Relaxed point defects in LiSiSe2 (P-1)

Each is one defect in a periodic cell, named by the atoms that it adds and removes. Nearby atoms may have rearranged, and its site needn't be the most stable one. Unless it was free, the lattice is the bulk crystal's, which may come from another functional.

One interstitial Si atom (Li12Se24Si13, charge -3, atomic moments summing to 0.5 μB), loosely relaxed in r2SCAN:
49
Lattice="-2.131 -6.3584 7.9698 7.3415 0.3716 7.9629 -3.6282 7.0985 7.9647" pbc="T T T"
Si 0.017 -0.657 3.977
Si 0.269 1.648 4.019
Li -1.086 -3.341 5.884
Se 1.156 -1.397 5.875
Se -0.866 1.933 6.13
Li 3.726 0.384 6.272
Si -0.173 0.014 7.195
Se -1.922 -1.154 7.923
Se 2.801 2.291 7.944
Si -1.436 -5.969 8.642
Si 1.263 0.903 8.752
Li -0.81 -2.976 9.177
Se 2.374 -0.763 9.642
Se -2.862 -4.52 9.673
Li 2.016 3.941 9.882
Li -2.533 0.463 10.147
Li 4.391 0.677 10.122
Se -2.369 5.715 10.086
Se -0.178 2.057 10.223
Se 3.231 -3.953 10.283
Si 1.142 -2.882 10.811
Se -3.856 2.307 11.799
Se 5.294 -1.104 11.909
Se 1.187 5.418 11.93
Si 1.074 1.258 12.016
Se 3.114 2.187 12.032
Se 0.446 -4.76 12.219
Se -1.495 -1.24 12.223
Si 0.792 -1.054 12.2
Se 4.529 5.569 13.69
Se 3.973 -4.615 13.753
Li -2.627 0.601 13.772
Li 4.076 0.633 13.949
Se -0.129 2.078 13.873
Li 2.145 3.772 14.056
Se 1.855 -1.108 14.307
Li -0.869 -2.664 14.39
Si 3.14 6.976 14.915
Si 0.451 0.376 15.397
Se -3.354 2.274 15.766
Se 1.444 5.828 15.758
Se 3.429 2.372 16.023
Se -1.372 -0.737 16.082
Si 1.801 1.246 17.098
Li 2.723 4.425 17.744
Se 2.432 -0.956 17.955
Li -2.004 0.855 18.16
Si 1.321 1.995 19.395
Si 1.176 -0.26 19.76

One interstitial Se atom (Li12Se25Si12, charge +2), loosely relaxed in r2SCAN:
49
Lattice="-2.131 -6.3584 7.9698 7.3415 0.3716 7.9629 -3.6282 7.0985 7.9647" pbc="T T T"
Si 0.055 -1.032 3.979
Si 0.275 1.23 3.996
Se 1.245 -1.476 5.922
Se -0.742 1.92 5.898
Li 3.74 -0.091 5.967
Li -1.235 -3.135 6.075
Si -0.181 -0.051 7.127
Se -2.007 -1.173 7.687
Se 2.903 1.949 7.824
Se 4.917 -1.329 7.938
Si -1.588 -6.082 8.829
Si 1.179 0.912 8.753
Li 2.207 3.95 9.711
Se 0.668 -3.521 9.806
Li -1.627 -2.335 9.799
Se -2.926 -4.568 9.999
Se 1.98 -0.895 10.032
Se -0.145 2.348 10.04
Li 4.269 0.551 10.089
Se -2.314 5.56 10.06
Li -2.524 0.804 10.242
Se 0.413 -4.6 11.916
Se 5.279 -1.272 11.881
Si 0.715 -0.464 11.927
Se 3.192 2.333 11.908
Se -1.416 -1.149 11.957
Si 1.038 1.784 11.97
Se 1.227 5.448 11.969
Se -3.682 2.267 12.187
Li -2.564 0.358 13.74
Li 4.108 0.633 13.74
Se 1.856 -1.096 13.832
Se 3.882 -4.62 13.887
Se -0.106 2.3 13.918
Se 4.477 5.499 13.905
Li -0.556 -2.697 14.222
Li 2.252 3.789 14.213
Si 0.508 0.344 15.099
Si 2.997 6.892 15.063
Se -1.252 -0.784 15.882
Se -3.499 2.185 15.855
Se 3.576 2.38 16.097
Si 1.866 1.161 16.799
Li 2.613 4.297 17.724
Se 2.432 -0.815 17.991
Li -1.657 0.649 18.068
Se 0.435 2.52 18.052
Si 1.237 -0.3 19.908
Si 1.547 1.95 20.004

One interstitial Se atom (Li12Se25Si12, charge +4), loosely relaxed in r2SCAN:
49
Lattice="-2.131 -6.3584 7.9698 7.3415 0.3716 7.9629 -3.6282 7.0985 7.9647" pbc="T T T"
Si 0.038 -0.778 3.934
Si 0.386 1.466 4.002
Li 3.333 0.129 5.489
Se 1.092 -1.45 5.899
Se -0.726 2.062 5.942
Li -0.941 -3.324 5.984
Si -0.195 0.097 7.065
Si 6.462 0.3 7.081
Se -2.089 -0.911 7.887
Se 4.408 -0.503 7.898
Se 0.174 -4.686 7.982
Se 3.15 1.631 8.037
Si -1.599 -5.731 8.798
Si 1.193 0.634 8.832
Li -0.556 -2.844 9.869
Se 1.738 -1.319 9.949
Se -0.036 2.206 10.01
Li 1.971 4.065 9.979
Se -2.362 5.809 9.972
Se -2.936 -4.31 10.071
Li -2.299 0.573 10.35
Li 4.369 0.741 10.397
Li -4.049 3.986 10.454
Se 5.315 -1.236 11.833
Se 0.974 5.636 11.826
Se 0.415 -4.38 11.91
Se -1.531 -1.244 11.947
Si 0.622 -0.715 11.886
Si 0.999 1.529 11.994
Se -3.568 2.131 12.077
Se 3.081 2.305 12.078
Li 4.004 0.327 13.548
Se 3.928 -4.242 13.653
Li 1.76 3.88 13.691
Se 1.812 -1.343 13.774
Li -0.575 -2.774 13.944
Se -0.23 2.018 13.906
Li -2.593 0.454 14.014
Se 3.975 5.615 14.074
Si 0.462 0.067 15.04
Se -1.279 -0.991 15.903
Se 3.864 1.712 16.005
Se 2.145 3.842 16.329
Si 1.914 0.683 16.742
Se 0.673 2.493 17.721
Li -2.27 0.92 17.893
Se 2.304 -1.053 18.203
Si 0.992 -0.197 19.926
Si 1.626 2.03 19.914

One interstitial Se atom (Li12Se25Si12, charge -2), loosely relaxed in r2SCAN:
49
Lattice="-2.131 -6.3584 7.9698 7.3415 0.3716 7.9629 -3.6282 7.0985 7.9647" pbc="T T T"
Si 0.219 1.188 3.906
Si -0.013 -1.034 3.951
Li 3.557 0.328 5.837
Se -0.962 1.879 5.757
Se 1.181 -1.433 5.915
Li -1.072 -3.184 6.232
Si -0.252 0.053 7.053
Se -1.904 -1.162 7.918
Se 2.846 2.189 7.863
Se 0.241 -4.717 8.058
Si 1.139 0.989 8.613
Si -1.429 -5.978 8.807
Se 1.797 -0.944 9.542
Li 2.03 4.009 9.739
Li -0.469 -2.688 9.781
Se -2.996 -4.631 9.9
Se -2.35 5.539 10.034
Li 4.174 0.328 10.058
Li -2.405 0.486 10.115
Se -0.16 2.19 10.143
Se 0.209 -4.566 11.886
Se -1.259 -1.254 11.94
Si 1.021 -0.915 11.936
Se 3.17 2.231 11.917
Se 2.444 -2.647 11.972
Se 5.198 -1.347 11.959
Si 1.106 1.402 11.957
Se -3.621 2.274 12.019
Se 1.221 5.542 11.952
Li -2.529 0.564 13.793
Se -0.162 2.198 13.773
Se 4.541 5.513 13.825
Li 4.022 0.54 13.875
Se 4.008 -4.584 13.96
Li -0.463 -2.722 14.01
Li 2.172 3.806 14.059
Se 1.784 -0.928 14.334
Si 3.15 6.918 15.085
Si 0.324 0.457 15.273
Se 1.354 5.845 15.818
Se -1.445 -0.716 15.971
Se 3.471 2.394 16.021
Si 1.745 1.277 16.869
Li 2.578 4.345 17.718
Se 2.369 -0.748 17.976
Li -2.079 0.901 18.102
Se 0.407 2.665 18.134
Si 1.228 -0.201 19.898
Si 1.581 2.047 20.007

One interstitial Se atom (Li12Se25Si12, charge -4), relaxed in r2SCAN:
49
Lattice="-2.131 -6.3584 7.9698 7.3415 0.3716 7.9629 -3.6282 7.0985 7.9647" pbc="T T T"
Si 0.512 1.007 2.967
Si 0.086 -0.973 4.019
Li 3.512 0.211 5.721
Se 1.199 -1.385 6.019
Se -0.884 1.74 5.971
Li -1.051 -3.158 6.222
Si -0.264 0.017 7.196
Se 4.932 -0.89 7.677
Se -1.939 -1.252 7.956
Se 2.764 2.08 7.951
Se -2.454 5.083 8.591
Si -1.27 -6.024 8.728
Si 1.149 0.821 8.812
Li 2.023 4.073 9.698
Li -0.826 -2.773 9.785
Li 4.459 0.792 9.927
Se 1.814 -1.097 10.016
Se -0.283 2.176 10.044
Li -2.741 0.394 10.103
Se -3.241 -3.953 10.342
Se -2.028 4.736 10.944
Se 0.346 -4.53 11.748
Se 5.294 -1.185 11.844
Se 3.05 2.303 11.811
Si 0.654 -0.53 11.942
Se 1.138 5.53 11.855
Se -1.447 -1.224 11.979
Si 0.93 1.718 11.954
Se -3.85 2.135 12.254
Se 4.7 4.994 13.46
Li -0.857 -3.231 13.781
Li 4.166 0.847 13.839
Se 3.669 -3.876 13.913
Se 1.832 -0.998 13.876
Li -2.935 0.275 13.912
Se -0.182 2.358 13.85
Li 2.351 4.114 14.217
Si 4.419 -5.784 15.098
Si 0.387 0.413 15.07
Se -1.355 -0.732 15.818
Se -3.309 2.445 15.912
Se 3.386 2.379 16.062
Si 1.554 1.349 16.807
Se 2.223 -0.622 17.919
Li -1.819 1.151 17.946
Se 0.216 2.685 17.949
Li 2.548 4.032 18.091
Si 1.185 -0.319 19.976
Si 1.527 1.7 20.919

One interstitial Se atom (Li12Se25Si12, charge +1, atomic moments summing to 0.6 μB), relaxed in r2SCAN:
49
Lattice="-2.131 -6.3584 7.9698 7.3415 0.3716 7.9629 -3.6282 7.0985 7.9647" pbc="T T T"
Si 0.097 -0.948 3.947
Si 0.347 1.308 4.068
Se 1.198 -1.516 5.911
Li 3.626 -0.04 5.895
Se -0.836 1.887 5.932
Li -1.285 -3.048 6.046
Si -0.175 -0.05 7.138
Se -1.966 -1.169 7.822
Se 4.85 -1.315 7.896
Se 2.913 1.996 7.935
Si -1.576 -5.971 8.772
Si 1.192 0.883 8.781
Li 2.159 3.966 9.74
Se 0.775 -4.164 9.83
Li -1.053 -2.437 9.776
Se -2.821 -4.446 10.041
Se 1.885 -0.999 10.001
Se -0.174 2.305 10.049
Se -2.273 5.669 10.015
Li 4.213 0.547 10.084
Li -2.509 0.644 10.146
Se -1.451 -1.168 11.945
Se 5.314 -1.207 11.855
Si 0.689 -0.516 11.915
Se 3.163 2.316 11.925
Si 1.019 1.733 11.968
Se 1.21 5.466 11.951
Se -3.657 2.272 12.091
Se 0.388 -4.472 12.361
Se 3.864 -4.587 13.847
Se 1.842 -1.107 13.842
Li -2.598 0.397 13.777
Li 4.132 0.64 13.78
Se -0.125 2.28 13.906
Se 4.43 5.529 13.924
Li -0.593 -2.691 14.234
Li 2.211 3.82 14.178
Si 0.504 0.344 15.102
Si 2.938 6.936 15.088
Se -3.629 2.219 15.52
Se -1.271 -0.76 15.888
Se 3.574 2.379 16.054
Si 1.874 1.166 16.793
Li 2.609 4.313 17.712
Se 2.415 -0.805 18.002
Se 0.491 2.555 18.041
Li -1.652 0.671 18.059
Si 1.219 -0.272 19.915
Si 1.568 1.974 19.993

One interstitial Se atom (Li12Se25Si12, charge +3, atomic moments summing to 0.6 μB), loosely relaxed in r2SCAN:
49
Lattice="-2.131 -6.3584 7.9698 7.3415 0.3716 7.9629 -3.6282 7.0985 7.9647" pbc="T T T"
Si 0.043 -0.83 3.972
Si 0.42 1.41 4.01
Li 3.402 0.107 5.534
Se -0.713 2.052 5.922
Li -0.931 -3.37 6.013
Se 1.075 -1.476 5.951
Si -0.215 0.106 7.095
Se -2.14 -0.827 7.898
Se 4.537 -0.64 7.9
Se 3.14 1.649 8.014
Si -1.513 -5.81 8.826
Si 1.221 0.666 8.82
Li -0.544 -2.847 9.873
Li 1.976 4.055 9.913
Se 1.753 -1.291 9.965
Se -0.051 2.226 9.994
Se -2.341 5.718 10.037
Se -2.877 -4.37 10.057
Li -2.366 0.595 10.32
Li 4.374 0.693 10.333
Se 0.444 -4.424 11.917
Se -1.533 -1.224 11.921
Se 5.292 -1.208 11.898
Si 0.614 -0.669 11.887
Si 0.989 1.57 11.974
Se -3.675 2.186 11.964
Se 3.104 2.266 11.996
Se 1.05 5.526 11.951
Li 3.989 0.371 13.566
Li 1.903 3.822 13.698
Se 3.961 -4.311 13.754
Se 1.781 -1.285 13.799
Li -2.634 0.501 13.911
Se -0.231 2.093 13.875
Li -0.524 -2.816 13.971
Se 4.22 5.643 14.009
Si 0.402 0.129 15.046
Si 2.959 7.298 15.058
Se -1.338 -0.99 15.845
Se 3.683 1.89 15.986
Se -3.384 2.365 15.981
Se 2.136 4.106 16.195
Si 1.747 0.841 16.793
Se 0.381 2.396 17.892
Li -2.147 0.822 17.954
Se 2.275 -0.988 18.109
Li 3.131 4.385 18.369
Si 1.065 -0.237 19.95
Si 1.514 2.003 19.89

One interstitial Se atom (Li12Se25Si12, charge -1, atomic moments summing to 0.6 μB), loosely relaxed in r2SCAN:
49
Lattice="-2.131 -6.3584 7.9698 7.3415 0.3716 7.9629 -3.6282 7.0985 7.9647" pbc="T T T"
Si -0.002 -1.051 3.934
Si 0.274 1.183 3.884
Li 3.608 0.236 5.812
Se -0.805 1.904 5.785
Se 1.216 -1.492 5.864
Li -1.014 -3.215 6.191
Si -0.155 0.009 7.04
Se 4.915 -1.243 7.867
Se -1.838 -1.135 7.894
Se 2.951 2.079 7.885
Si 1.224 0.925 8.625
Si -1.438 -6.022 8.803
Se 1.841 -1.084 9.582
Li -0.663 -2.831 9.66
Li 2.102 3.99 9.719
Se -2.949 -4.6 9.906
Li 4.219 0.394 10.05
Li -2.532 0.53 10.049
Se -2.399 5.478 10.007
Se -0.106 2.162 10.077
Si 0.772 -0.869 11.631
Se 0.281 -4.699 11.776
Se -1.431 -1.279 11.765
Si 1.111 1.411 11.949
Se 3.174 2.231 11.885
Se 1.166 5.521 11.946
Se 5.221 -1.293 11.991
Se -3.673 2.276 12.043
Se 2.024 -2.381 12.67
Se -0.163 2.158 13.737
Li -0.314 -2.879 13.839
Li -2.626 0.56 13.825
Li 4.185 0.891 13.916
Se 4.467 5.522 13.851
Se 4.005 -4.546 14.021
Li 2.13 3.834 14.089
Se 2.313 -0.623 14.674
Si 3.085 6.921 15.11
Si 0.407 0.41 15.193
Se -1.306 -0.896 15.75
Se -3.355 2.264 15.992
Se 3.407 2.531 16.143
Si 1.662 1.332 16.865
Li 2.486 4.39 17.778
Se 2.299 -0.668 18.012
Li -2.039 0.758 17.991
Se 0.298 2.708 18.204
Si 1.16 -0.173 19.933
Si 1.521 2.071 20.045

One interstitial Se atom (Li12Se25Si12, charge -3, atomic moments summing to 0.5 μB), loosely relaxed in r2SCAN:
49
Lattice="-2.131 -6.3584 7.9698 7.3415 0.3716 7.9629 -3.6282 7.0985 7.9647" pbc="T T T"
Si 0.481 0.986 2.857
Si 0.089 -0.921 4.056
Li 3.479 0.234 5.795
Se -0.928 1.76 5.947
Se 1.154 -1.333 6.08
Li -1.104 -3.181 6.201
Si -0.317 0.076 7.228
Se 4.84 -1.056 7.848
Se 2.774 2.072 7.945
Se -1.97 -1.228 7.975
Si -1.308 -6.162 8.634
Si 1.126 0.87 8.83
Se -2.387 4.971 8.777
Li -0.856 -2.773 9.775
Li 2.109 4.08 9.832
Se 1.816 -1.05 10.034
Li 4.424 0.788 9.975
Li -2.699 0.439 10.122
Se -0.247 2.245 10.106
Se -1.831 4.919 11.085
Se 0.312 -4.516 11.636
Se 5.306 -1.205 11.845
Se 3.049 2.363 11.935
Se -1.463 -1.172 12.007
Si 0.651 -0.519 11.96
Si 0.941 1.728 12.017
Se -3.821 2.293 11.99
Se 1.187 5.602 12.043
Li -0.837 -3.265 13.75
Se 4.715 5.231 13.69
Li -2.789 0.495 13.845
Li 4.177 0.732 13.807
Se 3.785 -4.151 13.866
Se 1.827 -1.047 13.889
Se -0.224 2.282 13.926
Li 2.245 3.996 14.164
Si 2.913 7.244 14.945
Si 0.394 0.332 15.135
Se -3.348 2.306 15.792
Se -1.323 -0.802 15.916
Se 3.358 2.348 16.038
Si 1.653 1.205 16.853
Li 2.559 4.398 17.661
Li -1.946 0.897 18.044
Se 2.273 -0.65 18.081
Se 0.235 2.608 18.062
Se 4.075 -3.602 18.191
Si 1.381 2.117 20.062
Si 1.205 -0.137 20.197

Li in place of one Si atom (Li13Se24Si11, charge +1), relaxed in r2SCAN:
48
Lattice="-2.131 -6.3584 7.9698 7.3415 0.3716 7.9629 -3.6282 7.0985 7.9647" pbc="T T T"
Si 0.543 1.185 3.82
Si 0.257 -1.087 3.882
Se -0.651 1.844 5.727
Li 3.548 0.243 5.809
Li -1.327 -2.997 5.978
Se 1.297 -1.458 5.959
Si -0.117 -0.035 7.078
Se -1.869 -1.182 7.857
Se 2.917 2.015 7.962
Se 5.143 -1.025 8.061
Se -1.285 -5.252 8.312
Li -1.758 5.835 8.308
Si 1.208 0.844 8.763
Li 2.114 3.944 9.755
Se -2.798 -4.352 9.945
Li -0.687 -2.485 9.881
Se 1.812 -1.113 9.982
Li -2.521 0.576 10.021
Se -0.161 2.251 10.013
Li 4.277 0.583 10.077
Se -2.045 4.896 10.469
Se 0.51 -4.443 11.698
Se -1.479 -1.165 11.923
Se 5.388 -1.135 11.868
Si 0.665 -0.522 11.904
Si 1.015 1.727 11.941
Se 3.157 2.314 11.942
Se 1.213 5.432 12.065
Se -3.834 2.323 12.154
Li -2.522 0.536 13.5
Se 3.655 -4.429 13.71
Li 4.217 0.595 13.737
Se -0.213 2.302 13.834
Se 1.74 -1.103 13.88
Li -0.49 -2.925 14.004
Li 2.228 3.972 14.233
Si 3.018 7.302 15.023
Si 0.397 0.404 15.067
Se -1.387 -0.666 15.909
Se 3.507 2.377 16.008
Si 1.754 1.242 16.753
Li 2.875 4.332 17.823
Se 0.325 2.65 17.934
Se 2.327 -0.718 17.971
Li -2.061 0.605 18.352
Si 1.141 -0.15 19.869
Si 1.388 2.102 19.905
Se 2.329 -0.561 21.878

Li in place of one Si atom (Li13Se24Si11, charge +3), loosely relaxed in r2SCAN:
48
Lattice="-2.131 -6.3584 7.9698 7.3415 0.3716 7.9629 -3.6282 7.0985 7.9647" pbc="T T T"
Si 0.482 1.102 3.858
Si -0.076 -1.148 4.073
Se -0.708 1.807 5.747
Li 3.623 0.331 5.842
Se 1.113 -1.586 6.016
Li -1.419 -2.777 6.212
Si -0.176 -0.032 7.146
Se 5.015 -0.904 7.772
Se -1.951 -1.084 7.991
Se 2.868 2.114 7.983
Li -1.006 3.975 8.271
Se -1.156 -5.811 8.683
Si 1.212 0.862 8.762
Li 2.268 4.036 9.841
Se -2.752 -4.503 9.914
Li -0.744 -2.505 9.912
Se 1.79 -1.083 9.997
Li -2.468 0.489 10.025
Li 4.218 0.646 10.013
Se -0.225 2.205 10.019
Se -2.869 4.408 10.551
Se 0.457 -4.532 11.798
Se -3.539 2.42 11.809
Si 0.644 -0.488 11.923
Se 3.123 2.393 11.899
Se -1.495 -1.147 11.985
Se 5.075 -1.129 12.044
Si 1.008 1.765 11.965
Se 1.35 5.67 11.955
Li -2.357 0.561 13.702
Li -0.379 -3.027 13.845
Se -4.811 -0.817 13.819
Li 4.071 0.665 13.807
Se -0.223 2.373 13.834
Se 4.081 -4.256 13.865
Se 1.681 -1.071 13.926
Li 2.198 4.034 14.003
Si 3.199 7.242 15.044
Si 0.365 0.464 15.087
Se 3.459 2.501 15.829
Se -1.515 -0.361 16.013
Si 1.792 1.332 16.697
Li 2.256 4.504 17.304
Se 2.451 -0.565 17.938
Se 0.377 2.796 17.923
Li -1.706 1.025 18.242
Si 1.31 0.034 19.842
Si 1.511 2.332 19.856

Li in place of one Si atom (Li13Se24Si11, charge -1), relaxed in r2SCAN:
48
Lattice="-2.131 -6.3584 7.9698 7.3415 0.3716 7.9629 -3.6282 7.0985 7.9647" pbc="T T T"
Li 0.161 0.106 1.492
Si 0.337 1.301 4.031
Si 0.213 -1.01 4.056
Li 3.617 0.351 5.729
Li -1.217 -3.207 6.12
Se 1.321 -1.48 6.065
Se -0.692 1.809 6.073
Si -0.1 -0.111 7.259
Se -1.851 -1.272 7.984
Se 2.972 1.94 8.003
Se 5.658 -0.775 8.109
Si 1.266 0.802 8.858
Li 2.068 3.948 9.701
Li -0.959 -2.816 9.992
Li -2.585 0.485 10.037
Se -0.149 2.253 10.032
Se 1.92 -1.104 10.072
Li 4.457 0.747 10.18
Se -3.097 -4.188 10.416
Se -2.163 5.242 10.388
Se 0.381 -4.431 11.85
Se -3.759 2.249 11.809
Si 0.674 -0.54 11.922
Se 5.367 -1.182 12.016
Se -1.462 -1.136 11.961
Si 0.967 1.712 11.988
Se 3.087 2.349 11.972
Se 1.155 5.514 11.966
Se 3.865 -4.468 13.623
Li -2.711 0.576 13.694
Li 4.248 0.615 13.786
Se 1.777 -1.122 13.87
Se -0.292 2.244 13.853
Li 2.365 3.986 14.047
Li -0.5 -2.892 14.124
Si 0.337 0.304 15.047
Se -4.154 1.792 15.643
Se -1.383 -0.825 15.861
Se 3.464 2.341 15.891
Si 1.701 1.228 16.642
Li 3.008 4.359 17.731
Se 2.285 -0.742 17.811
Se 0.288 2.659 17.815
Li -2.327 0.608 18.165
Si 1.134 -0.179 19.732
Si 1.441 2.075 19.717
Se 2.408 -0.763 21.559
Si 1.442 1 22.792

Li in place of one Si atom (Li13Se24Si11, charge -3), relaxed in r2SCAN:
48
Lattice="-2.131 -6.3584 7.9698 7.3415 0.3716 7.9629 -3.6282 7.0985 7.9647" pbc="T T T"
Si 0.138 -0.95 3.884
Si 0.343 1.332 3.921
Li 3.704 0.207 5.816
Se 1.256 -1.456 5.894
Se -0.748 1.837 5.959
Li -0.831 -3.389 6.325
Si -0.113 -0.081 7.139
Se 4.872 -1.278 7.812
Se -1.85 -1.209 7.934
Se 2.947 1.98 8.033
Si 1.235 0.797 8.804
Li -1.282 -5.829 9.067
Li -0.551 -2.998 9.626
Li 2.066 3.982 9.75
Se 1.838 -1.124 10.032
Li 4.521 0.588 10.004
Se -0.174 2.231 10.014
Li -2.609 0.48 10.097
Se -2.323 5.327 10.148
Se -2.97 -4.243 10.173
Se 1.106 5.524 11.846
Se 5.304 -1.148 11.923
Si 0.616 -0.551 11.904
Se 3.101 2.317 11.931
Se 0.385 -4.431 11.986
Se -1.5 -1.151 11.958
Si 0.98 1.691 11.968
Se -3.767 2.227 11.959
Li 4.214 0.593 13.779
Se -0.256 2.256 13.838
Se 4.399 5.503 13.785
Se 3.904 -4.482 13.85
Se 1.778 -1.091 13.856
Li -0.504 -2.903 14.07
Li -2.891 0.774 14.083
Li 2.148 3.959 14.119
Si 0.326 0.312 15.062
Si 3.147 7.018 15.294
Se -1.358 -0.918 15.812
Se 3.398 2.309 15.957
Se -3.097 2.454 15.985
Si 1.649 1.2 16.749
Li 2.649 4.449 17.723
Se 2.282 -0.741 17.926
Li -2.192 0.928 17.867
Se 0.288 2.606 18.001
Si 1.113 -0.224 19.895
Si 1.427 2.026 19.958

Li in place of one Si atom (Li13Se24Si11, charge +2, atomic moments summing to 0.6 μB), relaxed in r2SCAN:
48
Lattice="-2.131 -6.3584 7.9698 7.3415 0.3716 7.9629 -3.6282 7.0985 7.9647" pbc="T T T"
Si 0.139 -1.021 3.899
Si 0.518 1.26 3.858
Se -0.704 1.866 5.776
Li -1.269 -2.968 5.949
Se 1.264 -1.45 5.9
Li 3.638 0.28 5.875
Si -0.147 -0.046 7.087
Se -1.893 -1.195 7.847
Li -1.048 3.902 7.92
Se 5.079 -1.036 7.993
Se 2.865 2.087 7.987
Se -1.196 -5.574 8.591
Si 1.177 0.867 8.757
Se -2.778 -4.368 9.91
Li -0.719 -2.434 9.886
Li 2.188 3.983 9.854
Se 1.774 -1.057 10.007
Li 4.236 0.609 10.037
Se -0.26 2.24 10.002
Li -2.598 0.571 10.058
Se -2.228 5.206 10.211
Se 0.495 -4.397 11.761
Se 5.299 -1.096 11.882
Si 0.606 -0.456 11.918
Se 3.117 2.367 11.911
Se -1.525 -1.125 11.957
Si 0.977 1.797 11.961
Se -3.728 2.391 12.043
Se 1.214 5.54 12.033
Li -2.594 0.59 13.588
Li 4.117 0.633 13.799
Se -0.214 2.406 13.847
Se 3.89 -4.389 13.875
Li -0.326 -2.98 13.853
Se 1.664 -1.038 13.909
Li 2.173 3.977 14.177
Si 0.325 0.478 15.087
Si 3.117 7.204 15.106
Se -1.578 -0.361 15.933
Se 3.456 2.394 15.965
Si 1.71 1.278 16.779
Li 2.693 4.409 17.731
Se 2.332 -0.677 17.975
Se 0.328 2.694 18.023
Li -1.896 0.83 18.286
Si 1.184 -0.118 19.908
Si 1.482 2.139 19.954
Se 2.403 -0.581 21.88

Li in place of one Si atom (Li13Se24Si11, charge -2, atomic moments summing to 0.5 μB), loosely relaxed in r2SCAN:
48
Lattice="-2.131 -6.3584 7.9698 7.3415 0.3716 7.9629 -3.6282 7.0985 7.9647" pbc="T T T"
Li 0.585 0.377 1.455
Si 0.162 -0.967 3.982
Si 0.324 1.334 4
Li 3.737 0.269 5.808
Se 1.289 -1.458 5.987
Se -0.723 1.837 6.033
Li -1.033 -3.253 6.116
Si -0.109 -0.088 7.212
Se 5.202 -1.049 7.915
Se -1.858 -1.23 7.964
Se 2.948 1.977 8.028
Si 1.248 0.809 8.845
Li -0.747 -3.131 9.538
Li 2.083 3.97 9.776
Se -0.166 2.24 10.049
Se 1.862 -1.118 10.056
Li -2.596 0.464 10.069
Li 4.514 0.607 10.055
Se -3.071 -4.223 10.309
Se -2.263 5.287 10.268
Se -3.75 2.273 11.823
Se 0.375 -4.44 11.885
Si 0.624 -0.556 11.921
Se 1.146 5.536 11.924
Se 5.329 -1.176 11.999
Se -1.502 -1.144 11.979
Si 0.971 1.692 12.002
Se 3.087 2.332 11.975
Se 4.518 5.623 13.747
Se 3.954 -4.441 13.791
Li -2.738 0.641 13.75
Li 4.207 0.602 13.804
Se 1.774 -1.12 13.867
Se -0.275 2.229 13.88
Li -0.494 -2.9 14.084
Li 2.223 4.048 14.151
Si 0.343 0.285 15.083
Se -3.731 2.062 15.719
Se -1.351 -0.907 15.863
Se 3.428 2.325 15.921
Si 1.686 1.213 16.717
Li 2.778 4.453 17.708
Li -2.346 0.739 17.803
Se 2.3 -0.728 17.917
Se 0.282 2.628 17.924
Si 1.139 -0.18 19.861
Si 1.456 2.07 19.854
Si 1.296 0.895 23.091

Li in place of one Se atom (Li13Se23Si12, charge +1), relaxed in r2SCAN:
48
Lattice="-2.131 -6.3584 7.9698 7.3415 0.3716 7.9629 -3.6282 7.0985 7.9647" pbc="T T T"
Si 0.135 -0.968 3.915
Si 0.455 1.283 3.922
Se 1.272 -1.494 5.893
Li 3.628 0.219 5.872
Se -0.696 1.865 5.863
Li -1.453 -2.964 5.959
Si -0.114 -0.065 7.112
Se -1.847 -1.242 7.883
Se 4.906 -1.174 7.952
Se 2.893 2.051 8.022
Si -1.189 -5.843 8.738
Si 1.193 0.855 8.803
Li -0.725 -2.683 9.881
Li 2.098 3.927 9.873
Se -2.796 -4.515 9.953
Li 4.292 0.578 10.029
Se -0.211 2.284 10.03
Se -2.343 5.517 9.994
Se 1.818 -1.066 10.054
Li -2.495 0.54 10.07
Se 0.473 -4.449 11.829
Se -1.469 -1.254 11.85
Se 5.322 -1.172 11.878
Se 3.12 2.296 11.947
Si 0.626 -0.497 11.956
Si 0.972 1.758 11.961
Se 1.114 5.489 11.961
Se -3.667 2.158 12.483
Li -2.918 -0.17 13.505
Li 4.151 0.637 13.846
Se -0.092 2.46 13.906
Se 4.31 5.433 13.928
Se 3.861 -4.522 13.984
Li -0.408 -2.999 13.978
Se 1.663 -1.049 13.963
Li 2.166 3.89 14.256
Si 0.351 0.509 15.135
Li -2.721 2.034 15.085
Si 3.088 7.027 15.241
Se -1.612 -0.319 15.804
Se 3.502 2.331 16.111
Si 1.735 1.228 16.876
Li 2.542 4.448 17.653
Se 2.294 -0.759 18.023
Se 0.469 2.686 18.186
Li -2.169 0.698 18.275
Si 1.107 -0.246 19.955
Si 1.51 1.99 20.14

Li in place of one Se atom (Li13Se23Si12, charge +3), loosely relaxed in r2SCAN:
48
Lattice="-2.131 -6.3584 7.9698 7.3415 0.3716 7.9629 -3.6282 7.0985 7.9647" pbc="T T T"
Si -0.106 -0.292 1.146
Si 0.471 1.202 4.043
Si 0.139 -1.057 4.116
Li 3.559 0.324 5.73
Li -1.605 -2.984 6.012
Se 1.306 -1.575 6.041
Se -0.693 1.796 5.959
Si -0.139 -0.139 7.217
Se -1.865 -1.339 7.95
Se 2.972 1.86 7.995
Se 5.332 -1.095 8.322
Si 1.219 0.78 8.845
Li 2.249 3.753 9.837
Se -2.799 -4.625 10.04
Li -0.61 -2.615 9.956
Li -2.494 0.448 9.979
Se -0.136 2.323 9.97
Se 1.806 -1.096 10.165
Li 4.188 0.689 10.18
Se -2.299 5.406 10.193
Se 0.441 -4.411 11.865
Se -1.564 -1.226 11.857
Si 0.982 1.782 11.919
Se 3.162 2.263 11.936
Se 5.314 -1.184 11.95
Si 0.525 -0.464 12.003
Se 1.098 5.549 11.98
Se -3.705 2.248 12.254
Li -2.916 0.061 13.442
Se 4.414 5.405 13.697
Se 0.07 2.696 13.827
Se 3.875 -4.584 13.908
Li 4.139 0.56 13.895
Li -0.39 -3.07 14.013
Se 1.424 -0.976 14.076
Li 2.514 3.607 14.082
Li -2.41 2.666 14.526
Si 3.259 6.984 14.887
Si 0.178 0.732 15.104
Se -1.928 0.344 15.755
Se 3.526 2.29 16.095
Si 1.668 1.285 16.791
Se 2.202 -0.761 17.851
Li 2.875 4.079 17.966
Se 0.418 2.761 18.11
Li -1.971 0.915 18.305
Si 1.089 -0.23 19.785
Si 1.49 2.013 19.987
